Relaxed structures from a DFT study of the gas-phase silylation MoBr4 + SiH4 → Mo(SiH3)Br3 + HBr

They can include metastable forms and fragments. Learned potentials proposed many of the starting structures.

The reactants' complex (4 Br, 4 H, 1 Mo and 1 Si atoms, triplet), relaxed in ωB97X-D3(BJ):
10
pbc="F F F"
Mo -1.093 0.853 -0.356
Br -1.833 -0.379 1.548
Br -2.78 2.541 -0.336
Br 0.811 2.283 -0.203
Br -1.562 -0.075 -2.491
Si 1.317 -1.037 0.418
H 0.992 -2.458 0.673
H 1.339 -0.245 1.657
H 0.244 -0.599 -0.548
H 2.565 -0.884 -0.362
